Relaxed structures from a DFT study of interstitial H in amorphous In-Zn oxide (In:Zn = 1:3)

They can include metastable forms and reference structures, such as a clean host or a free molecule. Learned potentials proposed many of the starting structures, and made any amorphous part.

A periodic cell (HIn18O81Zn54, charge +1), relaxed in HSE06:
154
Lattice="12.2725 0 0 0 12.2725 0 0 0 12.2725" pbc="T T T"
Zn 2.076 0.524 0.048
O 0.246 9.13 0.083
O 9.891 6.443 0.173
Zn 2.339 9.341 0.248
O 7.011 1.865 0.257
Zn 3.234 3.123 0.425
O 0.001 12.142 0.352
In 9.075 1.642 0.463
O 9.41 10.17 0.614
Zn 5.377 5.005 0.67
O 4.682 6.837 0.659
Zn 9.084 8.177 0.698
O 10.944 2.536 0.82
In 10.558 4.59 0.833
O 0.378 4.573 1.16
O 7.258 5.266 1.238
Zn 5.224 11.047 1.345
O 1.922 7.53 1.397
O 2.068 1.882 1.485
O 3.863 9.635 1.538
Zn 5.753 2.213 1.725
O 4.493 3.693 1.839
Zn 12.216 8.628 1.898
Zn 0.323 2.652 2.068
O 9.028 0.52 2.199
O 7.101 10.726 2.156
Zn 1.107 5.904 2.346
Zn 0.241 11.863 2.342
O 5.064 0.444 2.35
Zn 7.138 6.749 2.388
In 3.813 7.538 2.495
Zn 9.544 10.822 2.451
O 8.604 8.08 2.64
O 9.938 4.713 2.812
Zn 3.233 1.027 2.912
Zn 7.994 4.204 2.854
O 11.489 10.219 2.864
Zn 7.207 0.348 2.985
O 11.954 7.138 3.13
O 11.958 1.222 3.221
O 7.099 2.569 3.162
O 2.826 5.789 3.232
Zn 3.218 10.207 3.317
O 2.064 11.714 3.265
O 5.764 7.613 3.439
H 5.216 11.349 3.539
In 6.947 9.348 3.634
Zn 10.105 0.909 3.797
In 9.88 6.737 3.769
In 3.725 4.133 3.888
O 7.905 5.774 4.094
O 2.819 8.496 4.138
O 5.035 10.575 4.12
O 3.913 2.123 4.419
O 0.517 3.676 4.378
Zn 10.889 3.955 4.376
Zn 0.922 8.008 4.401
O 9.387 11.336 4.448
O 6.767 0.378 4.913
In 6.169 2.489 5.045
O 5.449 4.552 5.008
Zn 0.095 1.821 5.109
Zn 6.215 6.361 5.089
O 10.269 2.255 5.195
In 10.998 10.279 5.247
Zn 1.583 11.463 5.16
O 10.309 8.188 5.262
O 10.345 5.388 5.624
O 7.451 9.446 5.637
O 0.718 9.613 5.563
Zn 5.12 11.945 5.618
O 12.088 12.113 5.611
Zn 1.113 4.784 5.887
Zn 8.4 4.916 5.886
Zn 3.096 7.801 5.936
Zn 8.041 11.438 5.913
O 2.954 4.202 5.992
O 1.146 6.811 5.993
O 3.225 12.161 6.08
O 7.674 3.189 6.385
Zn 11.522 7.033 6.368
O 4.908 7.236 6.377
In 3.206 2.158 6.543
O 7.625 6.488 6.714
Zn 4.267 5.301 6.841
Zn 5.915 8.892 6.773
O 5.259 1.769 6.927
O 1.15 1.881 6.93
In 8.876 8.257 6.889
In 9.353 2.026 7.033
O 10.074 10.022 7.34
Zn 1.155 9.359 7.42
O 5.616 10.812 7.366
Zn 0.108 0.194 7.488
O 3.159 9.049 7.516
O 8.162 0.266 7.563
O 0.214 4.654 7.729
Zn 10.539 5.048 7.748
In 3.512 11.1 7.854
Zn 6.469 3.076 7.994
O 10.368 7.019 7.972
Zn 6.21 0.495 8.226
O 10.833 1.078 8.198
O 5.564 4.726 8.195
O 1.434 11.186 8.185
O 9.454 3.648 8.387
O 7.284 8.513 8.39
O 2.916 6.055 8.537
Zn 0.957 6.248 8.634
In 6.823 6.369 8.659
In 0.825 2.871 8.769
O 2.992 3.055 8.793
O 0.534 8.239 8.803
Zn 11.046 9.175 8.827
In 3.621 7.915 9.232
Zn 6.466 10.18 9.171
In 9.569 11.939 9.163
O 4.382 0.016 9.304
O 6.654 1.904 9.582
In 4.074 4.715 9.8
O 11.415 10.992 9.841
Zn 3.257 1.522 9.914
O 5.206 6.721 9.97
Zn 9.998 2.981 10.079
O 8.343 6.379 10.071
O 4.93 9.385 10.066
O 8.095 10.725 10.07
Zn 1.054 11.499 10.065
Zn 8.365 8.58 10.182
O 1.283 1.171 10.279
Zn 10.35 6.651 10.321
O 11.937 3.278 10.464
O 12.241 6.135 10.457
O 10.271 8.616 10.541
Zn 0.545 7.967 10.817
O 9.856 1.056 10.872
Zn 4.226 10.98 10.877
Zn 7.118 3.202 11.004
O 2.527 8 10.991
O 5.531 4.206 11.2
Zn 5.75 1.013 11.255
Zn 0.711 4.629 11.447
Zn 11.822 1.488 11.494
O 2.68 4.673 11.529
Zn 5.595 7.894 11.504
O 2.413 11.049 11.466
O 8.942 3.744 11.613
O 3.9 1.529 11.729
Zn 8.13 5.626 11.812
In 11.103 10.523 11.816
O 5.873 11.424 11.838
O 7.374 8.495 11.928
Zn 7.583 10.513 12.105
Zn 2.836 6.508 12.203

A periodic cell (HIn18O81Zn54, charge -1), relaxed in r2SCAN:
154
Lattice="12.2725 0 0 0 12.2725 0 0 0 12.2725" pbc="T T T"
Zn 2.041 0.497 0.06
O 0.249 9.102 0.125
O 9.886 6.428 0.176
O 6.942 1.823 0.262
Zn 2.357 9.306 0.255
Zn 3.217 3.133 0.396
O 12.27 12.091 0.363
In 9.06 1.709 0.527
O 4.684 6.78 0.605
O 11.058 2.498 0.744
Zn 5.382 4.949 0.659
O 9.399 10.123 0.662
Zn 9.067 8.133 0.753
In 10.501 4.532 0.88
O 0.373 4.601 1.132
O 7.238 5.279 1.207
O 1.962 7.508 1.317
O 2.025 1.907 1.451
O 3.945 9.603 1.501
Zn 5.253 11.093 1.46
H 8.935 3.192 1.745
Zn 5.7 2.127 1.761
O 4.472 3.655 1.832
Zn 12.237 8.673 1.97
Zn 0.308 2.686 2.057
O 9.069 0.46 2.208
Zn 1.061 5.949 2.304
O 7.085 10.754 2.29
Zn 0.192 11.846 2.324
Zn 7.167 6.702 2.425
In 3.827 7.481 2.438
O 4.915 0.398 2.546
Zn 9.476 10.766 2.514
O 8.573 8.09 2.689
Zn 8.047 4.095 2.785
Zn 3.076 1.093 2.9
O 10.191 4.901 2.895
O 11.447 10.231 2.918
Zn 7.297 0.383 3.08
O 11.986 1.223 3.213
O 6.994 2.487 3.223
O 2.776 5.779 3.193
O 12.043 7.21 3.201
Zn 3.273 10.231 3.225
O 2.036 11.679 3.213
O 5.75 7.506 3.455
In 6.774 9.345 3.739
Zn 10.135 0.898 3.798
In 9.915 6.782 3.77
In 3.696 4.152 3.895
O 2.78 8.486 4.008
O 7.933 5.649 4.058
O 3.831 2.128 4.434
O 0.588 3.628 4.381
Zn 10.961 3.984 4.409
O 4.871 10.095 4.509
O 9.388 11.377 4.503
Zn 1.061 7.863 4.583
Zn 4.855 12.045 4.753
O 6.684 0.333 4.947
O 5.444 4.554 4.976
Zn 0.146 1.794 5.099
In 6.14 2.502 5.114
Zn 6.277 6.303 5.13
Zn 1.589 11.419 5.123
O 10.311 2.268 5.177
O 10.282 8.203 5.289
In 11.017 10.272 5.253
Zn 3.86 8.603 5.561
O 0.762 9.598 5.566
O 12.109 12.105 5.611
O 10.352 5.348 5.708
O 7.531 9.465 5.687
Zn 1.085 4.752 5.911
Zn 8.439 4.871 5.877
Zn 7.976 11.446 5.928
O 3.254 12.179 5.919
O 2.961 4.276 6.013
O 0.984 6.705 6.136
O 7.686 3.176 6.414
Zn 11.427 7.004 6.379
O 5.07 7.335 6.406
In 3.218 2.228 6.578
O 7.7 6.469 6.71
O 1.176 1.862 6.91
Zn 4.136 5.535 6.858
In 8.902 8.282 6.949
Zn 6.051 9.028 6.905
O 5.25 1.844 6.99
In 9.415 2.041 7.03
O 3.325 9.171 7.425
Zn 1.306 9.347 7.382
O 10.132 10.047 7.389
Zn 0.173 0.155 7.488
O 8.266 0.286 7.552
O 5.801 10.878 7.59
In 3.675 11.247 7.726
O 0.205 4.602 7.762
Zn 10.549 5.051 7.809
Zn 6.46 3.12 8.033
Zn 6.292 0.503 8.124
O 5.532 4.771 8.126
O 10.376 7.038 8.051
O 1.554 11.211 8.149
O 10.947 1.128 8.222
O 9.444 3.647 8.4
O 2.939 6.106 8.494
Zn 0.969 6.293 8.493
O 7.338 8.521 8.463
In 6.839 6.371 8.642
In 0.765 2.81 8.769
O 2.963 3.052 8.799
O 0.644 8.288 8.803
Zn 11.143 9.171 8.821
In 3.663 7.979 9.173
In 9.639 11.94 9.164
Zn 6.519 10.229 9.326
O 4.34 0.035 9.381
O 6.667 1.874 9.56
In 4.069 4.726 9.762
O 11.488 10.991 9.839
Zn 3.239 1.542 9.946
O 5.211 6.723 9.956
Zn 1.133 11.454 10.032
Zn 9.997 2.95 10.078
O 8.361 6.4 10.078
Zn 8.415 8.572 10.231
O 4.978 9.37 10.154
O 8.181 10.729 10.154
O 1.27 1.14 10.307
Zn 10.372 6.639 10.336
O 12.266 6.154 10.4
O 11.919 3.279 10.46
O 10.334 8.627 10.546
Zn 0.578 7.958 10.827
O 9.851 1.045 10.896
Zn 4.228 10.968 10.916
Zn 7.112 3.173 11.002
O 2.561 8.012 10.95
Zn 5.73 0.988 11.208
O 5.505 4.156 11.173
Zn 0.666 4.641 11.429
Zn 11.829 1.455 11.487
O 8.921 3.756 11.515
O 2.658 4.652 11.481
Zn 5.608 7.882 11.511
O 2.412 11.019 11.499
O 3.884 1.501 11.77
Zn 8.118 5.616 11.797
In 11.088 10.479 11.812
O 5.876 11.419 11.915
O 7.383 8.496 11.955
Zn 2.838 6.479 12.131
Zn 7.595 10.521 12.154

A periodic cell (HIn18O81Zn54, charge -1), relaxed in HSE06:
154
Lattice="12.2725 0 0 0 12.2725 0 0 0 12.2725" pbc="T T T"
Zn 2.04 0.5 0.025
O 0.245 9.105 0.134
O 9.887 6.409 0.178
O 6.948 1.818 0.27
Zn 2.364 9.303 0.25
Zn 3.233 3.125 0.388
O 12.268 12.093 0.357
In 9.057 1.726 0.536
O 4.691 6.788 0.611
O 9.402 10.136 0.644
O 11.047 2.513 0.718
Zn 5.387 4.953 0.665
Zn 9.065 8.138 0.736
In 10.494 4.535 0.912
O 0.359 4.602 1.134
O 7.234 5.292 1.218
O 1.973 7.507 1.311
O 2.03 1.898 1.43
O 3.954 9.602 1.506
Zn 5.281 11.085 1.47
H 8.952 3.224 1.739
Zn 5.7 2.115 1.775
O 4.48 3.645 1.826
Zn 0.304 2.662 2.009
Zn 12.221 8.688 1.979
O 9.075 0.472 2.207
Zn 1.068 5.956 2.298
O 7.096 10.745 2.338
Zn 0.188 11.854 2.326
Zn 7.181 6.714 2.439
In 3.824 7.479 2.434
Zn 9.457 10.767 2.507
O 4.907 0.385 2.557
O 8.599 8.079 2.67
Zn 8.018 4.103 2.787
Zn 3.065 1.086 2.893
O 10.204 4.909 2.916
O 11.433 10.244 2.916
Zn 7.318 0.379 3.104
O 11.987 1.239 3.207
O 7.001 2.472 3.228
O 2.798 5.761 3.166
O 12.047 7.215 3.195
Zn 3.269 10.218 3.22
O 2.034 11.669 3.214
O 5.747 7.515 3.451
Zn 10.147 0.892 3.806
In 9.917 6.783 3.761
In 6.743 9.344 3.761
In 3.719 4.155 3.892
O 2.776 8.474 4.002
O 7.943 5.66 4.065
O 3.805 2.138 4.424
O 0.581 3.632 4.441
Zn 10.961 3.986 4.433
O 4.856 10.094 4.522
O 9.396 11.38 4.513
Zn 1.052 7.868 4.588
Zn 4.856 12.047 4.747
O 5.476 4.529 4.928
O 6.683 0.337 4.962
Zn 0.132 1.804 5.108
In 6.157 2.499 5.114
Zn 6.267 6.292 5.129
Zn 1.582 11.422 5.122
O 10.296 2.263 5.191
O 10.279 8.191 5.273
In 11.011 10.271 5.258
Zn 3.844 8.601 5.562
O 0.75 9.603 5.568
O 12.109 12.113 5.606
O 10.345 5.34 5.731
O 7.534 9.454 5.681
Zn 1.109 4.765 5.935
Zn 8.432 4.877 5.884
Zn 7.985 11.441 5.934
O 3.253 12.179 5.92
O 2.993 4.288 6.012
O 0.978 6.719 6.143
O 7.683 3.172 6.422
Zn 11.415 6.996 6.375
O 5.06 7.335 6.394
In 3.216 2.238 6.551
O 7.686 6.471 6.719
O 1.196 1.868 6.943
Zn 4.115 5.561 6.901
In 8.907 8.261 6.935
Zn 6.061 9.016 6.9
O 5.236 1.853 6.969
In 9.407 2.033 7.036
O 3.323 9.166 7.438
Zn 1.306 9.347 7.386
O 10.137 10.01 7.357
Zn 0.168 0.167 7.484
O 8.259 0.286 7.56
O 5.787 10.869 7.581
In 3.665 11.238 7.712
O 0.229 4.613 7.783
Zn 10.568 5.034 7.803
Zn 6.434 3.122 8.023
O 10.37 7.028 8.05
Zn 6.279 0.504 8.104
O 5.533 4.784 8.139
O 1.55 11.21 8.142
O 10.916 1.095 8.215
O 9.464 3.631 8.394
O 2.94 6.119 8.521
Zn 0.963 6.31 8.517
O 7.346 8.514 8.453
In 6.842 6.371 8.648
In 0.814 2.838 8.78
O 2.984 3.069 8.813
O 0.625 8.302 8.809
Zn 11.119 9.174 8.828
In 3.667 7.986 9.185
In 9.625 11.965 9.188
Zn 6.512 10.213 9.304
O 4.329 0.017 9.357
O 6.637 1.871 9.553
In 4.077 4.736 9.775
Zn 3.251 1.532 9.928
O 5.214 6.734 9.946
O 11.465 10.995 9.854
Zn 1.125 11.452 10.022
Zn 10.007 2.963 10.085
O 8.351 6.393 10.078
O 8.176 10.733 10.125
Zn 8.416 8.554 10.214
O 4.976 9.37 10.154
O 1.28 1.136 10.305
O 11.939 3.271 10.444
O 12.268 6.158 10.417
Zn 10.372 6.642 10.35
O 10.328 8.623 10.555
Zn 0.578 7.965 10.83
O 9.833 1.052 10.905
O 2.561 8.012 10.945
Zn 4.231 10.975 10.906
Zn 7.101 3.154 10.999
Zn 5.739 0.978 11.218
O 5.518 4.18 11.17
Zn 0.666 4.639 11.436
Zn 11.813 1.445 11.467
O 8.906 3.748 11.508
O 2.664 4.655 11.483
Zn 5.609 7.886 11.51
O 2.412 11.011 11.488
O 3.894 1.498 11.751
Zn 8.129 5.597 11.801
In 11.097 10.482 11.821
O 7.389 8.499 11.936
O 5.881 11.411 11.92
Zn 2.855 6.485 12.128
Zn 7.612 10.518 12.099

A periodic cell (HIn18O81Zn54, charge -1), relaxed in r2SCAN:
154
Lattice="12.2725 0 0 0 12.2725 0 0 0 12.2725" pbc="T T T"
Zn 2.755 6.478 0.038
O 0.254 9.072 0.041
Zn 7.544 10.487 0.07
O 9.898 6.45 0.208
Zn 2.344 9.35 0.188
O 12.152 12.115 0.179
Zn 3.368 3.068 0.296
O 7.062 1.74 0.42
In 9.13 1.506 0.574
Zn 5.366 4.99 0.735
O 4.65 6.799 0.722
O 9.447 10.101 0.695
O 10.934 2.518 0.806
Zn 9.081 8.133 0.793
O 1.888 1.861 0.943
In 10.52 4.583 0.881
O 0.363 4.632 1.148
O 7.236 5.248 1.35
O 1.93 7.61 1.418
Zn 5.203 11.12 1.435
O 3.859 9.679 1.481
Zn 0.368 2.731 1.807
O 4.565 3.56 1.807
Zn 5.834 2.043 1.947
Zn 0.186 8.494 1.903
Zn 0.243 12.027 2.04
O 7.003 10.825 2.194
O 9.454 0.413 2.35
Zn 2.894 1.03 2.415
O 4.743 0.448 2.478
Zn 7.055 6.753 2.479
In 3.785 7.609 2.52
Zn 9.869 10.65 2.49
O 8.565 8.037 2.688
O 11.805 10.25 2.74
Zn 0.961 5.598 2.772
O 9.9 4.691 2.86
Zn 7.945 4.158 2.979
O 1.97 11.678 3.13
O 0.002 1.397 3.168
O 11.945 7.114 3.238
Zn 7.779 0.131 3.307
O 7.241 2.415 3.265
O 2.825 5.86 3.25
Zn 3.296 10.324 3.251
O 5.735 7.647 3.519
O 2.596 2.503 3.626
In 3.799 4.192 3.808
In 9.853 6.699 3.78
In 7.053 9.437 3.788
Zn 10.555 0.91 3.946
O 2.667 8.626 4.1
O 7.894 5.766 4.187
O 8.972 10.697 4.208
H 3.545 1.904 4.344
O 0.449 4.209 4.264
Zn 0.697 10.918 4.354
Zn 10.839 3.913 4.459
O 4.912 10.191 4.454
Zn 4.978 12.102 4.499
Zn 0.979 7.835 4.608
Zn 0.968 2.28 4.65
O 5.587 4.422 4.797
O 6.845 0.279 4.991
O 4.312 1.594 5.006
O 10.071 2.312 5.121
In 6.347 2.42 5.228
Zn 6.183 6.294 5.169
O 11.516 11.965 5.277
O 10.062 8.055 5.395
Zn 3.911 8.734 5.544
In 10.502 10.131 5.535
O 0.338 9.47 5.592
O 10.308 5.318 5.751
O 7.364 9.323 5.88
O 3.054 4.308 5.977
Zn 1.158 4.83 5.989
Zn 8.404 4.906 5.96
O 0.955 6.765 6.241
Zn 11.363 6.98 6.392
O 4.958 7.306 6.389
Zn 7.507 11.307 6.361
O 1.314 1.908 6.574
O 7.739 3.221 6.557
Zn 0.165 0.258 6.908
In 3.41 2.409 6.856
O 7.543 6.36 6.88
Zn 4.04 5.638 6.968
In 9.472 2.043 7.066
In 8.731 8.103 7.097
Zn 5.906 8.936 7.13
O 5.429 1.936 7.235
Zn 1.318 9.367 7.276
In 3.598 11.468 7.272
O 3.362 9.267 7.448
O 9.869 9.94 7.549
O 8.351 0.321 7.645
O 5.989 10.9 7.675
O 0.207 4.533 7.754
Zn 10.556 4.998 7.837
O 1.399 11.291 7.78
O 11.167 1.213 8.092
O 10.347 6.97 8.117
Zn 6.598 3.174 8.217
O 5.443 4.729 8.215
Zn 6.125 0.525 8.402
O 9.458 3.622 8.506
O 2.884 6.139 8.541
Zn 0.922 6.291 8.497
O 7.234 8.43 8.638
In 0.579 2.639 8.65
O 2.852 3.108 8.835
In 6.753 6.288 8.832
O 0.652 8.336 8.779
Zn 11.117 9.108 8.815
In 3.596 8.036 9.217
In 9.615 11.927 9.197
O 4.246 12.251 9.191
Zn 6.526 10.247 9.464
O 6.763 1.877 9.748
Zn 1.062 11.438 9.673
Zn 3.249 1.509 9.821
O 11.425 10.961 9.756
In 4.012 4.763 9.851
O 1.256 1.089 10.092
O 5.103 6.707 10.062
Zn 9.927 3.038 10.227
O 8.331 6.309 10.187
O 4.964 9.341 10.217
Zn 10.337 6.612 10.337
Zn 8.365 8.582 10.335
O 8.197 10.719 10.299
O 12.241 6.121 10.376
O 11.911 3.241 10.496
O 10.288 8.59 10.543
Zn 0.59 7.923 10.786
Zn 4.185 11.015 10.758
O 9.837 1.074 10.857
O 2.549 7.94 11.01
Zn 7.095 3.174 11.214
O 2.316 10.953 11.227
Zn 5.821 0.962 11.32
O 5.49 4.161 11.261
Zn 11.803 1.469 11.411
Zn 0.701 4.618 11.394
O 3.961 1.463 11.614
O 2.663 4.672 11.558
Zn 5.523 7.914 11.593
In 11.073 10.389 11.724
O 8.899 3.742 11.759
Zn 8.09 5.648 11.941
O 5.819 11.384 11.867
Zn 1.997 0.424 11.966
O 7.344 8.457 12.051

A periodic cell (HIn18O81Zn54, charge -1), relaxed in HSE06:
154
Lattice="12.2725 0 0 0 12.2725 0 0 0 12.2725" pbc="T T T"
Zn 2.778 6.485 0.028
O 0.247 9.069 0.04
Zn 7.541 10.463 0.081
O 9.9 6.43 0.204
Zn 2.346 9.343 0.186
O 12.138 12.114 0.176
Zn 3.365 3.057 0.303
O 7.071 1.721 0.422
In 9.131 1.514 0.587
Zn 5.377 4.986 0.722
O 4.657 6.8 0.723
O 9.46 10.089 0.695
O 10.917 2.529 0.806
Zn 9.084 8.123 0.789
In 10.522 4.584 0.893
O 1.901 1.838 0.954
O 0.354 4.622 1.146
O 7.233 5.261 1.351
O 1.94 7.62 1.406
Zn 5.206 11.111 1.446
O 3.858 9.672 1.493
Zn 0.368 2.71 1.785
O 4.574 3.559 1.795
Zn 0.191 8.488 1.901
Zn 5.838 2.038 1.961
Zn 0.252 12.02 2.034
O 7.006 10.798 2.203
O 9.449 0.418 2.351
Zn 2.898 1.022 2.447
O 4.75 0.439 2.486
Zn 7.063 6.768 2.478
In 3.782 7.609 2.512
Zn 9.873 10.644 2.488
O 8.576 8.033 2.686
O 11.809 10.252 2.731
Zn 0.959 5.583 2.776
O 9.9 4.708 2.86
Zn 7.933 4.181 2.974
O 1.97 11.664 3.132
O 0.012 1.392 3.165
O 2.838 5.848 3.209
O 11.945 7.108 3.236
Zn 7.79 0.09 3.325
O 7.239 2.435 3.27
Zn 3.297 10.311 3.263
O 5.733 7.652 3.514
O 2.618 2.525 3.621
In 3.814 4.204 3.797
In 9.849 6.703 3.779
In 7.041 9.435 3.805
Zn 10.567 0.913 3.95
O 2.675 8.606 4.1
O 7.898 5.777 4.191
O 8.979 10.685 4.205
H 3.586 1.922 4.34
O 0.454 4.215 4.275
Zn 0.681 10.92 4.353
Zn 10.841 3.931 4.458
O 4.918 10.189 4.454
Zn 4.989 12.104 4.534
Zn 0.988 2.294 4.635
Zn 0.974 7.837 4.61
O 5.587 4.43 4.794
O 6.857 0.288 5.005
O 4.334 1.622 4.999
O 10.111 2.318 5.129
In 6.359 2.427 5.22
Zn 6.182 6.311 5.167
O 11.507 11.952 5.282
O 10.053 8.047 5.382
In 10.496 10.121 5.537
Zn 3.91 8.737 5.55
O 0.322 9.463 5.583
O 10.299 5.313 5.76
O 7.37 9.335 5.879
O 3.067 4.34 5.971
Zn 1.166 4.847 5.995
Zn 8.392 4.905 5.963
O 0.938 6.776 6.247
Zn 11.344 6.979 6.395
O 4.972 7.33 6.404
Zn 7.538 11.339 6.399
O 7.754 3.199 6.547
O 1.349 1.917 6.559
In 3.408 2.449 6.833
Zn 0.155 0.288 6.901
O 7.541 6.36 6.886
Zn 4.059 5.652 6.984
In 9.52 2.058 7.065
In 8.726 8.091 7.084
Zn 5.923 8.981 7.142
O 5.401 1.965 7.224
In 3.468 11.468 7.21
Zn 1.293 9.344 7.274
O 3.338 9.256 7.457
O 9.868 9.888 7.525
O 8.511 0.307 7.607
O 6.067 10.935 7.725
O 0.216 4.542 7.76
Zn 10.562 4.988 7.832
O 1.333 11.271 7.787
O 11.235 1.3 8.095
O 10.335 6.954 8.117
Zn 6.611 3.153 8.203
O 5.466 4.728 8.23
Zn 5.931 0.524 8.409
O 9.45 3.623 8.507
Zn 0.925 6.297 8.507
O 2.893 6.14 8.551
O 7.244 8.426 8.637
In 0.592 2.66 8.651
O 2.854 3.113 8.823
In 6.757 6.297 8.832
O 0.625 8.339 8.785
Zn 11.093 9.114 8.826
In 3.6 8.033 9.212
O 4.129 12.214 9.153
In 9.577 11.944 9.252
Zn 6.541 10.236 9.489
O 6.723 1.825 9.731
Zn 1.029 11.452 9.678
Zn 3.223 1.513 9.815
In 4.029 4.766 9.85
O 11.379 10.981 9.774
O 5.104 6.712 10.045
O 1.242 1.096 10.106
Zn 9.942 3.056 10.23
O 8.322 6.309 10.182
O 4.96 9.335 10.204
Zn 10.341 6.615 10.332
Zn 8.369 8.56 10.335
O 8.204 10.713 10.331
O 12.248 6.122 10.384
O 11.919 3.247 10.499
O 10.29 8.585 10.555
Zn 4.16 11.001 10.732
Zn 0.594 7.926 10.783
O 9.819 1.089 10.871
O 2.554 7.94 10.996
Zn 7.09 3.128 11.195
O 5.527 4.184 11.237
O 2.3 10.947 11.231
Zn 5.815 0.936 11.345
Zn 11.792 1.463 11.393
Zn 0.711 4.622 11.396
O 3.959 1.468 11.592
O 2.681 4.671 11.552
Zn 5.521 7.911 11.583
In 11.076 10.381 11.733
O 8.887 3.734 11.756
Zn 8.099 5.626 11.933
O 5.798 11.358 11.863
Zn 1.994 0.423 11.956
O 7.345 8.444 12.049

A periodic cell (In18O81Zn54), relaxed in r2SCAN:
153
Lattice="12.2725 0 0 0 12.2725 0 0 0 12.2725" pbc="T T T"
Zn 7.542 10.491 0.036
Zn 2.765 6.439 0.12
O 0.246 9.072 0.05
O 12.157 12.104 0.149
O 9.924 6.412 0.183
Zn 2.352 9.345 0.244
Zn 3.341 2.984 0.302
O 7.112 1.715 0.388
In 9.202 1.551 0.545
Zn 5.365 4.969 0.701
O 4.69 6.811 0.745
Zn 9.162 8.145 0.705
O 9.447 10.139 0.668
O 11.04 2.523 0.803
O 1.895 1.732 0.878
In 10.596 4.572 0.899
O 0.424 4.699 1.142
O 7.232 5.245 1.34
O 1.963 7.649 1.451
Zn 5.17 11.097 1.49
O 4.591 3.516 1.74
O 3.788 9.747 1.689
Zn 5.872 2.047 1.895
Zn 0.552 2.801 1.865
Zn 0.197 8.509 1.91
Zn 0.306 12.168 2.001
O 6.964 10.807 2.247
O 9.413 0.452 2.329
O 4.732 0.481 2.448
Zn 7.038 6.764 2.441
Zn 9.993 10.771 2.413
Zn 2.932 1.207 2.599
In 3.824 7.627 2.553
O 8.66 7.966 2.601
O 11.877 10.31 2.705
Zn 1.049 5.575 2.832
O 9.902 4.664 2.854
Zn 7.942 4.168 2.957
O 12.19 1.448 3.197
O 7.243 2.417 3.248
O 2.205 2.863 3.204
O 2.936 5.834 3.227
O 11.965 7.122 3.233
O 1.935 11.846 3.191
Zn 7.722 0.172 3.251
Zn 3.11 10.38 3.432
O 5.821 7.806 3.513
In 7.424 9.364 3.687
In 3.804 4.053 3.794
In 9.891 6.649 3.771
Zn 10.494 0.954 3.949
O 2.675 8.594 4.127
O 9.074 10.705 4.14
O 7.898 5.793 4.163
Zn 0.611 11.061 4.341
Zn 4.828 0.09 4.424
O 0.351 4.337 4.357
Zn 10.788 3.89 4.495
Zn 0.969 2.384 4.61
Zn 0.903 7.899 4.595
O 4.223 1.955 4.784
O 5.593 4.488 4.772
O 6.74 0.252 4.922
O 9.919 2.332 5.114
Zn 6.16 6.335 5.095
In 6.298 2.451 5.178
O 3.98 10.84 5.274
O 11.441 12.013 5.318
O 10.056 8.059 5.37
O 0.346 9.553 5.574
In 10.507 10.14 5.557
Zn 3.625 8.566 5.719
O 10.235 5.318 5.781
O 7.38 9.364 5.8
O 3.017 4.414 5.939
Zn 8.321 4.886 5.946
Zn 1.147 4.93 6.014
O 0.945 6.877 6.28
Zn 7.436 11.327 6.288
Zn 11.337 6.952 6.384
O 4.937 7.319 6.36
O 1.352 1.912 6.496
O 7.649 3.199 6.585
In 3.406 2.512 6.718
Zn 0.195 0.301 6.873
O 7.504 6.377 6.859
Zn 4.047 5.645 6.978
Zn 5.958 8.853 7.03
In 9.418 2.039 7.077
In 8.74 8.085 7.078
O 5.322 1.771 7.178
Zn 1.221 9.373 7.3
In 3.712 11.224 7.344
O 8.291 0.284 7.631
O 3.246 9.155 7.554
O 9.856 9.921 7.554
O 5.909 10.823 7.607
O 1.55 11.353 7.667
O 0.199 4.558 7.755
Zn 10.538 4.992 7.837
O 11.165 1.217 8.052
O 10.347 6.981 8.125
Zn 6.463 3.093 8.184
O 5.416 4.705 8.188
Zn 6.182 0.473 8.393
O 9.452 3.612 8.505
Zn 0.919 6.306 8.528
In 0.606 2.654 8.622
O 2.881 6.122 8.561
O 7.231 8.412 8.598
O 2.867 3.1 8.753
In 6.769 6.237 8.83
O 0.644 8.365 8.832
Zn 11.081 9.06 8.835
O 4.227 12.207 9.112
In 9.627 11.914 9.172
In 3.588 7.991 9.299
Zn 6.522 10.185 9.408
Zn 1.078 11.439 9.589
Zn 3.264 1.505 9.74
O 6.729 1.846 9.714
O 11.455 10.936 9.7
In 4.019 4.737 9.857
O 1.286 1.066 10.017
O 5.128 6.69 10.053
Zn 9.984 3.023 10.209
O 8.336 6.306 10.187
O 4.975 9.331 10.214
O 8.162 10.727 10.245
Zn 8.348 8.555 10.311
O 12.258 6.125 10.379
Zn 10.351 6.6 10.366
O 11.964 3.243 10.473
O 10.261 8.59 10.578
O 9.882 1.063 10.827
Zn 0.611 7.913 10.829
Zn 4.212 11.011 10.761
O 2.565 7.904 11.084
Zn 7.138 3.14 11.175
O 5.59 4.209 11.199
O 2.336 10.888 11.176
Zn 5.845 0.942 11.339
Zn 11.879 1.495 11.432
Zn 0.734 4.624 11.396
O 3.991 1.457 11.512
O 2.705 4.646 11.572
Zn 5.567 7.874 11.589
In 11.097 10.408 11.698
O 8.943 3.703 11.755
Zn 2.042 0.346 11.913
Zn 8.118 5.598 11.938
O 5.796 11.367 11.915
O 7.365 8.467 12.044
